Relaxed structures: Fm-3m TiN(100) on P4/nmm Bi2OS2(001)

9 cells of TiN(100) on 5 of Bi2OS2(001), with [01-1] along [120]; the film is strained by −1.6% and −1.6% in the plane and +0.8% along its normal. The learned potential PET-MAD placed the film on the substrate, for up to three pairs of terminations. DFT then relaxed up to 6 Å on each side of the interface, with the rest of the substrate held and the rest of the film rigid, and the same atoms of each slab alone.

The interface (40 Bi, 54 N, 20 O, 40 S and 54 Ti atoms), relaxed in r2SCAN+rVV10:
208
Lattice="3.9508 7.9017 0 -7.9017 3.9508 0 0 0 51.84" pbc="T T F"
S -3.947 1.98 6.676
S 0.004 1.979 6.676
S -3.947 5.93 6.676
S 0.004 5.93 6.676
S -3.947 9.881 6.676
Bi -5.934 3.952 7.019
Bi -1.984 3.952 7.019
Bi 1.967 3.952 7.019
Bi -1.984 7.903 7.019
Bi 1.967 7.903 7.019
S -5.926 3.952 9.505
S -1.975 3.952 9.505
S 1.976 3.952 9.505
S -1.975 7.903 9.505
S 1.976 7.903 9.505
Bi -3.951 1.975 10.839
Bi 0 1.975 10.839
Bi -3.951 5.926 10.839
Bi 0 5.926 10.839
Bi -3.951 9.877 10.839
O 0 0 12.094
O -1.975 1.975 12.094
O -3.951 3.951 12.094
O 0 3.951 12.094
O -5.926 5.926 12.094
O -1.975 5.926 12.094
O 1.975 5.926 12.094
O -3.951 7.902 12.094
O 0 7.902 12.094
O -1.975 9.877 12.094
Bi -5.926 3.951 13.349
Bi -1.975 3.951 13.349
Bi 1.975 3.951 13.349
Bi -1.975 7.902 13.349
Bi 1.975 7.902 13.349
S -3.951 1.975 14.7
S 0 1.975 14.7
S -3.951 5.926 14.7
S 0 5.926 14.7
S -3.951 9.877 14.7
Bi -3.951 1.975 17.204
Bi 0 1.975 17.204
Bi -3.951 5.926 17.204
Bi 0 5.926 17.204
Bi -3.951 9.877 17.204
S -5.926 3.951 17.565
S -1.975 3.951 17.565
S 1.975 3.951 17.565
S -1.975 7.902 17.565
S 1.975 7.902 17.565
S -3.951 1.975 20.543
S 0 1.975 20.543
S -3.951 5.926 20.543
S 0 5.926 20.543
S -3.951 9.877 20.543
Bi -5.926 3.951 20.904
Bi -1.975 3.951 20.904
Bi 1.975 3.951 20.904
Bi -1.975 7.902 20.904
Bi 1.975 7.902 20.904
S -5.926 3.951 23.408
S -1.975 3.951 23.408
S 1.975 3.951 23.408
S -1.975 7.902 23.408
S 1.975 7.902 23.408
Bi -3.951 1.975 24.759
Bi 0 1.975 24.759
Bi -3.951 5.926 24.759
Bi 0 5.926 24.759
Bi -3.951 9.877 24.759
O 0 0 26.014
O -1.975 1.975 26.014
O -3.951 3.951 26.014
O 0 3.951 26.014
O -5.926 5.926 26.014
O -1.975 5.926 26.014
O 1.975 5.926 26.014
O -3.951 7.902 26.014
O 0 7.902 26.014
O -1.975 9.877 26.014
Bi -5.926 3.951 27.269
Bi -1.975 3.951 27.269
Bi 1.975 3.951 27.269
Bi -1.975 7.902 27.269
Bi 1.975 7.902 27.269
S -3.952 9.873 28.501
S 0.009 1.997 28.656
S -3.975 5.888 28.69
S -0.036 5.944 28.695
S 0.024 9.861 28.651
Bi -3.924 9.906 31.026
Bi 0.434 2.409 31.116
Bi 0.427 9.482 31.12
Bi -4.379 5.569 31.168
Bi -0.362 6.394 31.164
S -5.556 3.035 31.945
S -1.954 3.992 31.935
S -2.881 7.608 31.945
S 1.684 4.919 31.957
S 2.955 8.27 31.958
Ti -1.939 3.982 34.265
Ti 2.011 5.281 34.449
Ti -3.235 7.93 34.447
N -3.912 9.908 34.416
Ti -1.933 10.585 34.449
N -1.284 2.029 34.546
N -3.892 3.328 34.545
N 0.017 4.635 34.545
N -6.548 4.666 34.491
N -2.591 5.937 34.545
N -5.227 7.249 34.494
N 1.33 7.272 34.493
Ti 3.313 7.936 34.451
N -1.253 8.593 34.492
Ti 0.692 2.669 34.638
Ti -4.566 5.295 34.638
Ti -0.624 6.611 34.638
Ti 0.701 9.254 34.638
N 0.719 2.654 36.603
N -1.938 3.982 36.617
Ti -6.583 4.579 36.637
N -4.594 5.309 36.604
N 2.001 5.292 36.577
N -0.61 6.638 36.604
Ti 1.417 7.238 36.638
Ti -5.193 7.336 36.638
N -3.247 7.92 36.576
N 3.324 7.945 36.577
Ti -1.34 8.627 36.637
N 0.686 9.227 36.603
Ti -3.913 9.908 36.617
N -1.925 10.573 36.576
Ti -1.292 2.052 36.661
Ti -3.867 3.337 36.661
Ti -0.007 4.627 36.661
Ti -2.583 5.912 36.661
Ti 0.677 2.674 38.714
Ti -4.552 5.289 38.714
Ti 2.029 5.301 38.73
Ti -0.63 6.596 38.715
Ti -3.258 7.948 38.73
Ti 3.333 7.917 38.73
Ti 0.705 9.268 38.714
Ti -1.953 10.563 38.73
N -1.277 1.998 38.773
N -3.922 3.321 38.773
Ti -1.938 3.981 38.78
N -6.544 4.648 38.761
N 0.046 4.642 38.773
N -2.598 5.965 38.773
N -5.233 7.266 38.761
N 1.347 7.277 38.761
N -1.271 8.588 38.761
N -3.913 9.908 38.752
N 0.697 2.663 40.847
N -1.937 3.98 40.847
N -4.571 5.297 40.847
N 2.014 5.297 40.847
N -0.62 6.614 40.847
N -3.254 7.931 40.847
N 3.331 7.931 40.847
N 0.697 9.248 40.847
N -1.937 10.565 40.847
Ti -1.279 2.007 40.88
Ti -3.913 3.324 40.88
Ti -6.547 4.641 40.88
Ti 0.038 4.641 40.88
Ti -2.596 5.958 40.88
Ti -5.23 7.275 40.88
Ti 1.354 7.275 40.88
Ti -1.279 8.592 40.88
Ti -3.913 9.908 40.88
N -1.28 2.004 42.989
Ti 0.694 2.663 42.967
N -3.914 3.321 42.989
Ti -1.94 3.98 42.967
N -6.548 4.638 42.989
N 0.037 4.638 42.989
Ti -4.574 5.297 42.967
Ti 2.011 5.297 42.967
N -2.597 5.955 42.989
Ti -0.623 6.614 42.967
N -5.231 7.272 42.989
N 1.354 7.272 42.989
Ti -3.257 7.931 42.967
Ti 3.328 7.931 42.967
N -1.28 8.589 42.989
Ti 0.694 9.248 42.967
N -3.914 9.906 42.989
Ti -1.94 10.565 42.967
Ti -1.28 2.005 44.986
Ti -3.914 3.321 44.986
Ti -6.548 4.638 44.986
Ti 0.037 4.638 44.986
Ti -2.597 5.955 44.986
Ti -5.231 7.272 44.986
Ti 1.354 7.272 44.986
Ti -1.28 8.589 44.986
Ti -3.914 9.906 44.986
N 0.695 2.664 45.187
N -1.938 3.981 45.187
N -4.572 5.298 45.187
N 2.012 5.298 45.187
N -0.622 6.615 45.187
N -3.255 7.932 45.187
N 3.329 7.932 45.187
N 0.695 9.249 45.187
N -1.938 10.566 45.187

The strained slab of Fm-3m TiN(100) alone (54 N and 54 Ti atoms), relaxed in r2SCAN+rVV10:
108
Lattice="3.9508 7.9017 0 -7.9017 3.9508 0 0 0 24" pbc="T T F"
N -1.28 2.005 6.644
N -3.914 3.322 6.644
N -6.548 4.639 6.644
N 0.037 4.639 6.644
N -2.597 5.956 6.644
N -5.231 7.273 6.644
N 1.354 7.273 6.644
N -1.28 8.59 6.644
N -3.914 9.907 6.644
Ti 0.695 2.664 6.83
Ti -1.939 3.981 6.83
Ti -4.573 5.298 6.83
Ti 2.012 5.298 6.83
Ti -0.622 6.615 6.83
Ti -3.256 7.932 6.83
Ti 3.329 7.932 6.83
Ti 0.695 9.249 6.83
Ti -1.939 10.566 6.83
N 0.695 2.664 8.81
N -1.939 3.981 8.81
N -4.572 5.298 8.81
N 2.012 5.298 8.81
N -0.622 6.615 8.81
N -3.256 7.932 8.81
N 3.329 7.932 8.81
N 0.695 9.249 8.81
N -1.939 10.565 8.81
Ti -1.28 2.005 8.875
Ti -3.914 3.322 8.875
Ti -6.548 4.639 8.875
Ti 0.037 4.64 8.875
Ti -2.597 5.956 8.875
Ti -5.231 7.273 8.875
Ti 1.353 7.273 8.875
Ti -1.28 8.59 8.875
Ti -3.914 9.907 8.875
Ti 0.695 2.664 10.919
Ti -1.939 3.981 10.919
Ti -4.573 5.298 10.919
Ti 2.012 5.298 10.919
Ti -0.622 6.615 10.919
Ti -3.256 7.932 10.919
Ti 3.329 7.932 10.919
Ti 0.695 9.249 10.919
Ti -1.939 10.566 10.919
N -1.28 2.006 10.977
N -3.914 3.322 10.977
N -6.548 4.639 10.977
N 0.037 4.639 10.977
N -2.597 5.956 10.977
N -5.231 7.273 10.977
N 1.354 7.273 10.977
N -1.28 8.59 10.977
N -3.914 9.907 10.977
N 0.696 2.663 13.049
N -1.938 3.98 13.049
N -4.572 5.297 13.049
N 2.013 5.297 13.049
N -0.621 6.613 13.049
N -3.255 7.931 13.049
N 3.33 7.93 13.049
N 0.696 9.247 13.049
N -1.938 10.564 13.049
Ti -1.28 2.006 13.083
Ti -3.914 3.323 13.083
Ti -6.548 4.64 13.083
Ti 0.037 4.64 13.083
Ti -2.597 5.957 13.083
Ti -5.231 7.274 13.083
Ti 1.353 7.274 13.083
Ti -1.28 8.591 13.083
Ti -3.914 9.908 13.083
N -1.281 2.003 15.192
Ti 0.693 2.662 15.169
N -3.915 3.32 15.192
Ti -1.941 3.979 15.169
N -6.549 4.637 15.192
N 0.036 4.637 15.192
Ti -4.575 5.296 15.169
Ti 2.01 5.296 15.169
N -2.598 5.954 15.192
Ti -0.624 6.613 15.169
N -5.232 7.271 15.192
N 1.353 7.271 15.192
Ti -3.258 7.93 15.169
Ti 3.327 7.93 15.169
N -1.281 8.588 15.192
Ti 0.693 9.247 15.169
N -3.915 9.905 15.192
Ti -1.941 10.564 15.169
Ti -1.281 2.004 17.189
Ti -3.915 3.321 17.189
Ti -6.549 4.638 17.189
Ti 0.036 4.638 17.189
Ti -2.598 5.955 17.189
Ti -5.232 7.272 17.189
Ti 1.353 7.272 17.189
Ti -1.281 8.589 17.189
Ti -3.915 9.905 17.189
N 0.694 2.664 17.39
N -1.939 3.981 17.39
N -4.573 5.298 17.39
N 2.011 5.297 17.39
N -0.623 6.614 17.39
N -3.256 7.931 17.39
N 3.328 7.931 17.39
N 0.694 9.248 17.39
N -1.939 10.565 17.39
